Relaxed point defects in HfMgCu2O4 (P2/m)

Each is one defect in a periodic cell, named by the atoms that it adds and removes. Nearby atoms may have rearranged, and its site needn't be the most stable one. Unless it was free, the lattice is the bulk crystal's, which may come from another functional.

One Hf vacancy (Cu18Hf8Mg9O36, charge -4), loosely relaxed in r2SCAN:
71
Lattice="0 9.6296 0 7.2517 3.2099 -5.703 -9.0802 3.2099 -5.7173" pbc="T T T"
Hf -1.827 12.963 -11.407
O -2.849 8.198 -10.358
O -2.699 11.228 -10.425
O -2.855 14.243 -10.303
Cu -2.815 8.105 -8.586
Cu -0.022 9.626 -8.557
Cu -2.746 11.255 -8.598
Cu 0.037 12.828 -8.552
Cu -5.402 12.862 -8.601
Cu 0.267 6.43 -8.485
Cu 2.589 7.878 -8.525
Cu -2.863 14.332 -8.523
O 4.897 12.835 -6.887
O 5.43 6.44 -6.757
O -2.708 7.987 -6.764
O 2.622 11.155 -6.784
O -2.758 11.302 -6.752
O -5.324 12.846 -6.774
O -2.766 4.78 -6.69
O 2.614 4.916 -6.722
O -5.407 6.428 -6.706
O 0.014 6.413 -6.651
O 2.638 7.992 -6.684
O -5.426 9.609 -6.74
O 0.009 9.621 -6.723
O 5.448 9.617 -6.749
O 0.007 12.846 -6.72
Hf -3.611 9.638 -5.851
Hf 1.885 12.832 -5.849
Mg -6.442 4.771 -5.701
Mg -0.916 4.792 -5.707
Mg 4.597 4.773 -5.741
Hf -3.631 6.414 -5.739
Mg -6.403 8.026 -5.706
Mg -0.914 8.024 -5.712
Mg 4.574 8.023 -5.719
Hf 1.802 9.633 -5.686
Mg -6.427 11.278 -5.683
Mg -0.912 11.255 -5.718
Mg 4.612 11.277 -5.723
Hf -3.713 3.211 -5.575
Hf 1.78 6.412 -5.571
O -1.842 9.634 -4.773
O -1.836 3.2 -4.705
O 0.93 4.744 -4.674
O -7.277 6.433 -4.675
O -1.839 6.425 -4.702
O 3.598 6.437 -4.685
O -4.467 8.054 -4.741
O 0.878 8.062 -4.659
O -7.259 9.608 -4.667
O 3.578 9.618 -4.717
O -4.445 11.132 -4.697
O 0.937 11.265 -4.734
O 3.494 3.2 -4.648
O -4.45 4.89 -4.642
O -6.73 3.215 -4.536
Cu -4.538 1.605 -2.858
Cu 1.034 1.716 -2.901
Cu -1.868 3.22 -2.872
Cu -1.808 6.423 -2.867
Cu 3.625 6.419 -2.854
Cu -4.415 8.169 -2.9
Cu -2.098 9.619 -2.939
Cu 3.569 3.185 -2.822
Cu 0.918 4.791 -2.827
Cu 0.987 7.946 -2.838
O 1.026 1.807 -1.121
O 1.02 7.851 -1.066
O 0.87 4.819 -1.002
Hf 0.001 3.086 -0.018

One Hf vacancy (Cu18Hf8Mg9O36, charge -3, atomic moments summing to 1 μB), loosely relaxed in r2SCAN:
71
Lattice="0 9.6296 0 7.2517 3.2099 -5.703 -9.0802 3.2099 -5.7173" pbc="T T T"
Hf -1.829 12.962 -11.414
O -2.695 11.229 -10.425
O -2.84 8.197 -10.347
O -2.865 14.238 -10.302
Cu -2.822 8.132 -8.575
Cu -0.02 9.636 -8.558
Cu -2.735 11.25 -8.6
Cu 0.027 12.817 -8.554
Cu -5.394 12.866 -8.594
Cu 0.26 6.428 -8.498
Cu 2.657 7.928 -8.528
Cu -2.893 14.295 -8.526
O 4.977 12.84 -6.882
O 5.433 6.435 -6.756
O -2.718 7.986 -6.754
O 2.636 11.181 -6.778
O -2.753 11.292 -6.754
O -5.336 12.846 -6.766
O -2.764 4.795 -6.699
O 2.616 4.893 -6.725
O -5.392 6.432 -6.714
O 0.028 6.417 -6.67
O 2.649 7.991 -6.695
O -5.43 9.617 -6.74
O 0.001 9.624 -6.722
O 5.439 9.619 -6.748
O 0 12.845 -6.72
Hf -3.623 9.636 -5.854
Hf 1.856 12.831 -5.813
Mg -6.433 4.773 -5.709
Mg -0.918 4.799 -5.713
Mg 4.602 4.78 -5.722
Hf -3.635 6.417 -5.713
Mg -6.411 8.026 -5.709
Mg -0.915 8.024 -5.712
Mg 4.581 8.022 -5.716
Hf 1.806 9.632 -5.711
Mg -0.911 11.248 -5.711
Mg -6.43 11.269 -5.7
Mg 4.603 11.274 -5.714
Hf -3.684 3.212 -5.612
Hf 1.793 6.416 -5.57
O -1.858 9.63 -4.753
O -1.829 3.203 -4.703
O 3.507 3.203 -4.657
O 0.926 4.755 -4.673
O -7.268 6.428 -4.675
O -1.83 6.423 -4.702
O 3.601 6.43 -4.685
O -4.479 8.058 -4.731
O 0.888 8.064 -4.669
O -7.263 9.612 -4.668
O 3.563 9.617 -4.709
O -4.447 11.155 -4.695
O 0.934 11.252 -4.724
O -4.463 4.864 -4.649
O -6.806 3.208 -4.542
Cu -4.54 1.605 -2.858
Cu 1.067 1.754 -2.897
Cu -1.859 3.23 -2.87
Cu -1.81 6.411 -2.866
Cu 3.625 6.419 -2.854
Cu -4.485 8.118 -2.898
Cu -2.092 9.621 -2.926
Cu 3.564 3.182 -2.829
Cu 0.908 4.798 -2.826
Cu 0.994 7.916 -2.848
O 1.036 1.81 -1.122
O 1.012 7.851 -1.077
O 0.866 4.818 -1.002
Hf 0 3.085 -0.012

One interstitial O atom (Cu18Hf9Mg9O37, charge -2), loosely relaxed in r2SCAN:
73
Lattice="0 9.6296 0 7.2517 3.2099 -5.703 -9.0802 3.2099 -5.7173" pbc="T T T"
Hf -1.844 6.426 -11.386
O -2.714 8.057 -10.431
O -2.723 11.225 -10.448
O -2.751 14.428 -10.395
Cu -2.983 8.27 -8.605
Cu -5.323 9.639 -8.59
Cu -0.005 9.662 -8.647
Cu -2.96 11.063 -8.613
Cu 0.007 12.803 -8.636
Cu -2.875 14.399 -8.571
Cu 2.602 4.944 -8.521
Cu 0.133 6.424 -8.487
Cu 2.575 7.882 -8.507
O -5.421 6.407 -6.77
O -2.773 7.991 -6.767
O 5.447 9.637 -6.753
O -0.03 9.675 -6.826
O 2.706 11.228 -6.808
O -2.803 11.282 -6.765
O -0.017 12.792 -6.826
O -2.815 4.807 -6.738
O 2.641 4.888 -6.672
O 2.637 7.949 -6.661
O -5.453 9.652 -6.72
O -5.434 12.841 -6.735
O 5.468 12.839 -6.736
O 0.086 6.422 -6.631
Mg -0.917 4.802 -5.812
Mg 4.515 4.828 -5.791
Mg -6.375 8.034 -5.776
Mg -0.92 8.036 -5.79
Mg 4.512 8.009 -5.779
Hf -3.64 9.635 -5.831
Hf 1.784 9.618 -5.81
Mg -0.92 11.239 -5.762
Hf 1.791 12.851 -5.82
Hf -3.669 3.199 -5.658
Mg -6.378 4.809 -5.736
Hf -3.657 6.423 -5.701
Mg -6.383 11.235 -5.723
Mg 4.505 11.236 -5.728
Hf 1.779 6.423 -5.232
O -1.846 3.205 -4.769
O -7.29 6.419 -4.773
O 3.806 6.416 -4.764
O -7.305 9.626 -4.751
O 0.923 11.235 -4.762
O 3.567 3.196 -4.74
O 0.789 4.593 -4.75
O -4.547 4.821 -4.659
O -1.874 6.416 -4.725
O -4.54 8.044 -4.746
O 0.782 8.251 -4.734
O -1.895 9.644 -4.746
O 3.56 9.642 -4.726
O -4.529 11.217 -4.672
O -7.301 3.215 -4.643
O 1.723 6.426 -3.247
Cu -1.697 3.224 -2.942
Cu 3.635 3.176 -2.9
Cu 0.76 4.643 -2.87
Cu -1.827 6.445 -2.889
Cu -4.556 8.013 -2.924
Cu -1.713 9.599 -2.897
Cu 3.611 9.648 -2.877
Cu 0.841 11.185 -2.906
Cu 0.771 8.233 -2.842
O -1.765 3.203 -1.115
O 0.88 1.561 -1.037
O 0.856 4.821 -1.02
O 0.843 8.064 -0.973
Hf -0.01 3.211 -0.096
Hf -0.017 6.418 -0.032

One interstitial O atom (Cu18Hf9Mg9O37, charge -1, atomic moments summing to 1 μB), loosely relaxed in r2SCAN:
73
Lattice="0 9.6296 0 7.2517 3.2099 -5.703 -9.0802 3.2099 -5.7173" pbc="T T T"
Hf -1.842 6.427 -11.36
O -2.739 8.045 -10.41
O -2.723 11.243 -10.433
O -2.744 14.42 -10.406
Cu -2.947 8.195 -8.583
Cu -5.351 9.647 -8.59
Cu 0.005 9.657 -8.634
Cu -2.927 11.111 -8.599
Cu 0.021 12.805 -8.639
Cu -2.874 14.405 -8.581
Cu 2.578 4.934 -8.524
Cu 0.127 6.429 -8.499
Cu 2.578 7.915 -8.522
O -5.419 6.405 -6.78
O 5.452 9.631 -6.763
O -0.023 9.671 -6.81
O 2.715 11.23 -6.809
O -2.802 11.258 -6.754
O -0.012 12.796 -6.821
O -2.806 4.808 -6.749
O 2.634 4.895 -6.679
O 2.631 7.946 -6.676
O -2.78 8.01 -6.749
O -5.441 9.652 -6.723
O -5.438 12.84 -6.748
O 5.482 12.843 -6.739
O 0.093 6.424 -6.643
Mg -6.375 4.811 -5.751
Mg -0.922 4.8 -5.814
Mg 4.511 4.834 -5.79
Mg -6.374 8.028 -5.786
Mg -0.924 8.039 -5.783
Mg 4.51 8.01 -5.78
Hf -3.651 9.638 -5.774
Hf 1.798 9.623 -5.826
Mg -0.919 11.237 -5.753
Hf 1.802 12.844 -5.835
Hf -3.666 3.204 -5.689
Hf -3.657 6.417 -5.707
Mg -6.379 11.238 -5.728
Mg 4.513 11.233 -5.732
Hf 1.768 6.421 -5.297
O -1.851 3.208 -4.755
O -7.279 6.416 -4.763
O 3.761 6.422 -4.758
O -7.309 9.623 -4.76
O -7.297 3.221 -4.653
O 3.57 3.199 -4.748
O 0.806 4.603 -4.747
O -4.541 4.816 -4.67
O -1.866 6.417 -4.732
O -4.55 8.03 -4.741
O 0.809 8.238 -4.73
O -1.878 9.643 -4.722
O 3.564 9.636 -4.734
O -4.531 11.233 -4.668
O 0.938 11.237 -4.749
O 1.604 6.412 -3.22
Cu -1.717 3.234 -2.929
Cu 3.654 3.171 -2.908
Cu 0.767 4.671 -2.888
Cu -1.852 6.432 -2.897
Cu -4.585 8.007 -2.923
Cu 0.812 8.189 -2.863
Cu -1.733 9.613 -2.883
Cu 3.631 9.646 -2.887
Cu 0.856 11.2 -2.898
O -1.74 3.214 -1.105
O 0.855 1.576 -1.037
O 0.843 4.79 -1.031
O 0.845 8.076 -0.993
Hf -0.017 3.207 -0.01
Hf -0.012 6.416 -0.047

One interstitial Mg atom (Cu18Hf9Mg10O36, charge +2), loosely relaxed in r2SCAN:
73
Lattice="0 9.6296 0 7.2517 3.2099 -5.703 -9.0802 3.2099 -5.7173" pbc="T T T"
Hf -1.834 12.842 -11.397
O -2.71 8.022 -10.411
O -2.694 11.227 -10.378
O -2.715 14.459 -10.409
Cu -2.705 4.856 -8.564
Cu 0.008 6.307 -8.62
Cu -5.437 6.425 -8.562
Cu -2.869 7.979 -8.596
Cu 0.048 9.763 -8.623
Cu -0.017 12.838 -8.565
Cu 2.73 8.026 -8.543
Cu -5.475 9.646 -8.545
Cu -2.672 11.226 -8.544
Cu 2.654 11.218 -8.541
O 0.048 6.358 -6.782
O -2.812 8.024 -6.758
O 0.06 9.708 -6.785
O -2.738 4.844 -6.717
O 2.68 4.829 -6.712
O -5.4 6.421 -6.723
O 5.444 6.428 -6.71
O 2.644 8.023 -6.703
O -5.407 9.631 -6.71
O 5.438 9.591 -6.7
O -2.733 11.197 -6.706
O 2.684 11.227 -6.709
O -5.418 12.833 -6.728
O 0.029 12.843 -6.724
O 5.437 12.872 -6.728
Mg -0.879 8.039 -6.389
Hf 1.806 3.212 -5.7
Mg -6.364 4.81 -5.713
Mg -0.903 4.797 -5.715
Mg 4.525 4.821 -5.669
Hf -3.668 6.411 -5.688
Hf 1.811 6.404 -5.687
Mg -6.37 8.029 -5.728
Mg 4.528 8.014 -5.658
Hf -3.662 9.635 -5.676
Hf 1.818 9.65 -5.683
Mg -6.361 11.235 -5.687
Mg 4.524 11.243 -5.693
Mg -0.897 11.259 -5.717
Hf -3.623 12.838 -5.749
O -7.299 3.194 -4.737
O -1.857 3.21 -4.684
O 3.584 3.213 -4.678
O -4.498 4.797 -4.678
O 0.916 4.821 -4.675
O -7.281 6.432 -4.738
O 3.576 6.43 -4.661
O -4.507 8.024 -4.665
O 0.834 8.027 -4.659
O -7.296 9.635 -4.703
O 3.582 9.619 -4.669
O -4.496 11.249 -4.676
O 0.918 11.234 -4.677
O -1.824 6.461 -4.626
O -1.814 9.568 -4.639
Mg -0.935 8.014 -3.69
Cu 0.927 1.628 -2.851
Cu -4.514 1.614 -2.843
Cu -1.856 3.215 -2.843
Cu 0.91 4.803 -2.848
Cu -2.057 5.995 -2.785
Cu 1.534 8.03 -2.824
Cu 3.596 9.609 -2.839
Cu -2.061 10.049 -2.807
O 0.846 8.012 -1.069
O 0.876 1.607 -1.029
O 0.86 4.827 -1.025
Hf -0.003 3.209 -0.003
Hf -0.003 9.631 -0.024

One interstitial Mg atom (Cu18Hf9Mg10O36, charge +1, atomic moments summing to 0.8 μB), loosely relaxed in r2SCAN:
73
Lattice="0 9.6296 0 7.2517 3.2099 -5.703 -9.0802 3.2099 -5.7173" pbc="T T T"
Hf -1.839 12.833 -11.366
O -2.698 7.999 -10.403
O -2.703 11.204 -10.361
O -2.712 14.474 -10.408
Cu 0.011 6.221 -8.677
Cu -2.744 4.849 -8.566
Cu -5.419 6.419 -8.555
Cu -2.854 7.965 -8.586
Cu 0.086 9.823 -8.605
Cu -0.008 12.833 -8.568
Cu 2.729 8.079 -8.507
Cu -2.685 11.232 -8.534
Cu 2.638 11.17 -8.517
O 0.038 6.27 -6.854
O 0.1 9.758 -6.768
O -2.749 4.838 -6.716
O 2.701 4.821 -6.737
O -5.391 6.426 -6.714
O 5.438 6.417 -6.694
O -2.748 8.019 -6.741
O 2.632 8.064 -6.666
O -5.398 9.627 -6.718
O 5.461 9.575 -6.693
O -2.736 11.214 -6.7
O 2.665 11.182 -6.677
O -5.397 12.862 -6.722
O 0.005 12.854 -6.731
O 5.405 12.879 -6.7
Mg -0.765 8.026 -6.517
Hf -3.629 3.217 -5.721
Mg -6.361 4.818 -5.698
Mg -0.903 4.788 -5.701
Hf -3.648 6.409 -5.681
Hf 1.799 6.394 -5.731
Hf 7.249 6.41 -5.701
Mg -6.367 8.027 -5.732
Mg 4.517 8.018 -5.667
Hf -3.644 9.629 -5.688
Mg -6.364 11.217 -5.721
Mg 4.517 11.239 -5.709
Mg -0.898 11.269 -5.714
Hf 1.811 12.827 -5.749
Mg 4.517 4.82 -5.633
Hf 1.785 9.626 -5.461
O -7.297 3.177 -4.781
O 0.682 7.92 -4.841
O -1.862 3.216 -4.667
O 3.562 3.217 -4.667
O -4.501 4.812 -4.651
O 0.926 4.818 -4.686
O -7.277 6.442 -4.72
O 3.542 6.443 -4.666
O -4.488 8.027 -4.656
O -7.275 9.616 -4.702
O 3.675 9.653 -4.693
O -4.508 11.239 -4.692
O 0.887 11.322 -4.679
O -1.851 6.408 -4.598
O -1.844 9.625 -4.611
Mg -0.944 8.017 -3.764
Cu 0.903 4.815 -2.854
Cu 1.006 10.931 -2.852
Cu -4.512 11.234 -2.861
Cu -1.879 3.216 -2.827
Cu -2.037 5.993 -2.765
Cu 3.551 6.475 -2.833
Cu 1.499 8.474 -2.783
Cu 3.61 9.688 -2.849
Cu -2.033 10.048 -2.781
O 0.881 1.63 -1.017
O 0.852 4.817 -1.023
O 0.826 7.946 -1.047
Hf 0.004 9.616 -0.093

One interstitial Hf atom (Cu18Hf10Mg9O36, charge +4), relaxed in r2SCAN:
73
Lattice="0 9.6296 0 7.2517 3.2099 -5.703 -9.0802 3.2099 -5.7173" pbc="T T T"
O -2.758 7.975 -10.47
O -2.77 11.299 -10.491
O -2.683 14.443 -10.441
Cu -0.088 12.858 -8.676
Cu -2.627 4.902 -8.58
Cu -0.112 6.414 -8.565
Cu -5.439 6.498 -8.567
Cu -2.767 7.972 -8.591
Cu -0.139 9.619 -8.571
Cu -2.745 11.213 -8.621
Cu 1.695 11.205 -8.608
Cu -5.444 9.568 -8.536
O 2.892 11.233 -6.984
O 0.083 12.827 -6.856
O 2.717 4.87 -6.785
O 5.426 6.415 -6.772
O 2.693 7.978 -6.784
O -5.418 12.846 -6.78
O -2.699 4.886 -6.713
O -0.052 6.409 -6.693
O -5.411 6.493 -6.696
O -2.749 8.025 -6.71
O -5.406 9.558 -6.68
O -0.056 9.64 -6.725
O -2.71 11.174 -6.746
Hf 1.893 12.85 -5.851
Mg -0.844 4.713 -5.844
Mg -6.448 8.026 -5.78
Hf 1.834 9.614 -5.849
Mg -0.836 11.318 -5.834
Hf -3.641 12.841 -5.796
Mg -6.371 4.814 -5.725
Mg 4.481 4.87 -5.671
Hf -3.659 6.423 -5.725
Hf 1.774 6.419 -5.711
Hf 7.209 6.418 -5.702
Mg -0.906 8.028 -5.734
Mg 4.454 7.954 -5.651
Hf -3.653 9.641 -5.736
Mg -6.369 11.246 -5.732
Mg 4.534 11.236 -5.474
O -1.812 3.188 -4.755
O 0.957 4.733 -4.766
O 0.951 8.087 -4.754
O -7.374 9.64 -4.802
O 3.575 9.614 -4.755
O 1.043 11.253 -4.813
O -7.353 3.216 -4.727
O 3.604 3.23 -4.718
O -4.497 4.794 -4.727
O -7.343 6.425 -4.707
O 3.537 6.407 -4.657
O -4.494 11.265 -4.728
O -4.299 8.036 -4.409
O -2.006 9.394 -4.353
O -2.016 6.69 -4.334
Cu -4.526 1.745 -2.906
Cu -1.829 3.167 -2.914
Cu -4.528 4.702 -2.905
Cu 0.927 4.699 -2.929
Cu -1.411 5.535 -2.868
Cu 1.014 8.142 -2.923
Cu 3.589 9.601 -2.899
Cu -1.219 10.398 -2.868
Cu 1.051 11.281 -2.945
Hf -2.635 8.042 -2.826
O -1.824 6.699 -1.322
O -1.83 9.399 -1.286
O 0.861 1.639 -1.1
O 0.826 4.78 -1.101
O 0.897 8.042 -1.103
Hf -0.027 6.44 -0.137
Hf 0.015 9.625 -0.081

One interstitial Hf atom (Cu18Hf10Mg9O36, charge +3, atomic moments summing to 0.8 μB), loosely relaxed in r2SCAN:
73
Lattice="0 9.6296 0 7.2517 3.2099 -5.703 -9.0802 3.2099 -5.7173" pbc="T T T"
Hf -1.856 9.628 -11.372
O -2.747 7.94 -10.494
O -2.772 11.318 -10.464
O -2.663 14.486 -10.474
Cu -0.071 12.846 -8.665
Cu -2.602 4.941 -8.61
Cu -0.137 6.409 -8.588
Cu -2.749 7.946 -8.613
Cu 1.696 11.106 -8.624
Cu -2.728 11.207 -8.602
Cu -5.418 9.555 -8.544
Cu -0.185 9.63 -8.519
O 2.887 11.231 -7.022
O 2.709 4.894 -6.796
O 5.46 6.401 -6.755
O 2.707 7.974 -6.784
O 0.067 12.832 -6.842
O -5.41 12.854 -6.786
O -2.695 4.88 -6.737
O -0.048 6.415 -6.702
O -5.42 6.487 -6.7
O -2.752 8.023 -6.726
O -5.415 9.563 -6.691
O -0.098 9.638 -6.676
O -2.701 11.174 -6.732
Hf 1.825 9.618 -5.862
Hf 1.893 12.864 -5.87
Mg -0.847 4.721 -5.845
Mg -6.437 8.029 -5.775
Mg -0.828 11.325 -5.778
Hf -3.633 12.841 -5.804
Mg -6.365 4.828 -5.676
Mg 4.496 4.854 -5.706
Hf -3.662 6.42 -5.745
Hf 1.775 6.428 -5.683
Mg -0.92 8.02 -5.706
Mg 4.466 7.957 -5.657
Hf -3.662 9.639 -5.734
Mg -6.374 11.253 -5.73
Mg 4.543 11.256 -5.448
O -7.38 3.218 -4.758
O -1.817 3.192 -4.75
O 0.952 4.739 -4.761
O 0.961 8.095 -4.762
O -7.357 9.637 -4.789
O 3.575 9.624 -4.764
O 1.099 11.27 -4.849
O 3.587 3.243 -4.719
O -4.488 4.791 -4.729
O 3.554 6.403 -4.665
O -4.507 11.273 -4.739
O -7.318 6.462 -4.646
O -4.364 8.016 -4.478
O -2.035 6.68 -4.342
O -2.096 9.371 -4.333
Cu -4.563 1.766 -2.917
Cu -1.763 3.076 -2.901
Cu 3.61 3.281 -2.852
Cu -4.469 4.72 -2.902
Cu 0.872 4.668 -2.919
Cu -1.577 5.442 -2.872
Cu 0.923 8.448 -2.92
Cu 3.559 9.636 -2.905
Cu -0.999 10.175 -2.888
Cu 1.1 11.236 -2.925
Hf -2.648 8.032 -2.787
O -1.814 6.68 -1.326
O -1.938 9.384 -1.262
O 0.815 4.783 -1.083
O 0.924 7.996 -1.105
O 0.964 1.751 -1.026
Hf 0.03 9.66 -0.249
Hf -0.016 6.454 -0.117

O in place of one Cu atom (Cu17Hf9Mg9O37, charge -3), loosely relaxed in r2SCAN:
72
Lattice="0 9.6296 0 7.2517 3.2099 -5.703 -9.0802 3.2099 -5.7173" pbc="T T T"
Hf -1.868 6.479 -11.26
Hf -1.845 9.627 -11.335
O -2.694 14.378 -10.473
O -2.693 8.078 -10.404
O -2.701 11.315 -10.416
O -0.086 9.672 -10.315
Cu 0.055 6.359 -8.557
Cu -2.674 11.527 -8.551
Cu -5.432 12.837 -8.569
Cu -0.131 12.886 -8.551
Cu -2.621 14.2 -8.594
Cu 2.717 4.828 -8.529
Cu 0.053 9.715 -8.506
O -3.619 6.292 -8.255
O 2.705 8.053 -6.796
O 5.444 9.642 -6.824
O 2.685 11.274 -6.767
O -2.591 4.586 -6.699
O 2.711 4.814 -6.699
O 0.04 6.435 -6.73
O -5.661 6.475 -6.694
O 5.437 6.46 -6.67
O -2.664 8.221 -6.726
O -5.437 9.689 -6.728
O 0.016 9.668 -6.681
O -2.757 11.281 -6.701
O 0.073 12.84 -6.696
O -5.384 12.859 -6.721
O 5.496 12.857 -6.695
Hf -3.602 6.457 -6.323
Hf 1.821 6.444 -5.767
Hf 1.83 9.662 -5.777
Mg -6.348 4.861 -5.684
Mg -0.956 8.052 -5.677
Mg 4.549 8.061 -5.705
Hf -3.614 9.601 -5.725
Mg -6.346 11.267 -5.722
Mg -0.924 11.252 -5.686
Mg 4.552 11.252 -5.743
Hf -3.624 3.247 -5.604
Hf 1.805 3.227 -5.592
Mg -0.914 4.827 -5.648
Mg 4.56 4.834 -5.64
Mg -6.363 8.042 -5.644
O -4.484 4.923 -4.797
O -1.906 6.423 -4.828
O -4.519 8.021 -4.769
O -7.256 3.219 -4.684
O 3.628 3.203 -4.742
O 0.941 4.883 -4.686
O 3.572 6.47 -4.685
O 0.968 8.052 -4.715
O 3.599 9.65 -4.712
O -7.329 9.66 -4.718
O 0.964 11.204 -4.665
O -1.793 3.179 -4.609
O -1.831 9.701 -4.639
O -4.534 11.247 -4.647
Cu -4.45 5.022 -2.953
Cu -1.979 6.431 -2.984
Cu 3.487 3.225 -2.871
Cu 1.206 4.574 -2.851
Cu -4.513 7.924 -2.928
Cu 1.035 8.106 -2.874
Cu 1.102 1.772 -2.809
Cu -1.828 3.192 -2.791
Cu 3.523 6.5 -2.842
Cu -1.829 9.687 -2.818
O 0.884 1.616 -0.97
O 0.881 4.794 -1.031
O 0.9 8.103 -1.046
Hf 0.022 6.445 -0.135

O in place of one Cu atom (Cu17Hf9Mg9O37, charge -2, atomic moments summing to 1 μB), relaxed in r2SCAN:
72
Lattice="0 9.6296 0 7.2517 3.2099 -5.703 -9.0802 3.2099 -5.7173" pbc="T T T"
Hf -1.857 6.454 -11.384
Hf -1.857 9.61 -10.893
O -2.777 7.875 -10.377
O -2.892 11.445 -10.444
O -2.711 14.395 -10.416
O -1.735 9.934 -8.895
Cu 0.096 6.326 -8.58
Cu 2.51 8.119 -8.559
Cu 0.131 9.554 -8.57
Cu 2.623 11.156 -8.59
Cu -2.888 11.436 -8.565
Cu -5.336 12.79 -8.56
Cu -0.033 12.854 -8.575
Cu -2.76 14.213 -8.577
Cu 2.607 14.37 -8.55
O -5.384 6.377 -6.816
O 5.408 9.664 -6.808
O 5.454 12.782 -6.764
O -2.767 4.719 -6.726
O 2.659 4.787 -6.713
O 0.035 6.363 -6.738
O -2.78 7.978 -6.741
O 2.647 8.001 -6.716
O -5.464 9.606 -6.748
O 0.046 9.606 -6.692
O 2.633 11.204 -6.741
O -2.797 11.287 -6.687
O -5.381 12.801 -6.71
O 0.008 12.811 -6.719
O 5.521 6.414 -6.603
Mg -6.353 4.781 -5.794
Hf -3.616 6.418 -5.814
Mg -0.947 7.997 -5.787
Mg 4.517 8.015 -5.787
Hf -3.61 9.561 -5.85
Mg -0.932 4.77 -5.708
Mg 4.569 4.794 -5.716
Hf 1.79 6.386 -5.674
Mg -6.37 7.969 -5.74
Hf 1.793 9.613 -5.669
Mg -6.376 11.193 -5.711
Mg -0.939 11.206 -5.71
Mg 4.536 11.215 -5.734
Hf 1.789 12.808 -5.684
Hf -3.654 3.175 -5.561
O -1.831 6.373 -4.752
O -7.276 3.149 -4.707
O 3.587 3.167 -4.739
O -4.515 4.83 -4.678
O -7.066 6.331 -4.743
O 3.565 6.408 -4.693
O -4.517 7.999 -4.725
O 0.89 7.991 -4.69
O -7.344 9.599 -4.715
O -1.87 9.613 -4.73
O 3.58 9.625 -4.687
O -4.539 11.149 -4.673
O -1.827 3.179 -4.609
O 0.916 4.776 -4.639
O 0.915 11.222 -4.631
Cu 3.555 3.14 -2.911
Cu -1.808 6.441 -2.926
Cu 3.531 6.45 -2.862
Cu 0.874 7.962 -2.864
Cu -1.819 9.585 -2.892
Cu 0.839 1.738 -2.771
Cu 0.834 4.645 -2.776
Cu -1.68 3.177 -2.746
O 0.887 8.023 -1.049
O 0.859 1.628 -0.932
O 0.838 4.703 -0.925
Hf -0.018 6.39 -0.117

O in place of one Mg atom (Cu18Hf9Mg8O37, charge -2), loosely relaxed in r2SCAN:
72
Lattice="0 9.6296 0 7.2517 3.2099 -5.703 -9.0802 3.2099 -5.7173" pbc="T T T"
Hf -1.83 12.875 -11.364
O -2.696 8.047 -10.388
O -2.759 11.297 -10.405
O -2.719 14.503 -10.414
O -0.165 9.967 -10.312
O -0.11 5.856 -10.14
Cu -2.675 4.833 -8.578
Cu -2.756 8.029 -8.561
Cu -5.401 9.603 -8.566
Cu -2.724 11.255 -8.568
Cu -0.022 12.878 -8.584
Cu -0.053 9.813 -8.527
Cu -0.06 6.114 -8.356
O -5.217 12.51 -6.886
O -5.307 6.671 -6.842
O 2.724 11.26 -6.765
O -2.757 4.808 -6.744
O 2.687 4.884 -6.73
O 5.428 6.505 -6.709
O -2.695 8.019 -6.729
O 2.675 7.995 -6.722
O -5.388 9.597 -6.734
O 0.013 9.625 -6.711
O 5.49 9.687 -6.736
O -2.677 11.219 -6.731
O 0.026 12.878 -6.744
O 5.491 12.871 -6.722
O 0.032 6.42 -6.588
Hf -8.977 3.291 -5.763
Hf -3.582 9.624 -5.768
Hf 1.827 9.651 -5.784
Mg -6.297 11.165 -5.812
Hf 1.83 12.867 -5.777
Hf -3.687 3.219 -5.702
Mg 4.583 4.856 -5.746
Hf -9.022 6.441 -5.706
Hf -3.713 6.391 -5.724
Mg -6.348 8.04 -5.729
Mg -0.92 8.021 -5.669
Mg 4.556 8.057 -5.742
Mg -0.909 11.253 -5.709
Mg 4.573 11.29 -5.722
Mg -0.945 4.815 -5.644
Hf 1.826 6.437 -5.6
O -7.171 3.964 -5.159
O 3.597 3.254 -4.75
O 3.598 9.657 -4.764
O 0.964 11.258 -4.775
O -1.819 3.183 -4.701
O 0.958 4.783 -4.672
O -1.854 6.444 -4.692
O 3.629 6.433 -4.677
O -4.481 8.052 -4.696
O 0.96 8.09 -4.677
O -7.27 9.639 -4.722
O -1.829 9.63 -4.684
O -4.479 11.194 -4.682
O -4.351 4.809 -4.64
Cu 3.711 9.462 -2.95
Cu 0.723 11.276 -2.979
Cu -4.507 1.619 -2.857
Cu -1.84 3.231 -2.852
Cu 3.677 3.392 -2.923
Cu 0.919 4.855 -2.85
Cu -1.829 6.456 -2.864
Cu -4.483 8.048 -2.883
Cu -1.787 9.658 -2.851
Cu -4.42 4.79 -2.838
Cu 0.929 8.078 -2.85
O 0.535 1.739 -1.216
O 0.854 4.886 -1.036
O 0.909 8.04 -1.028
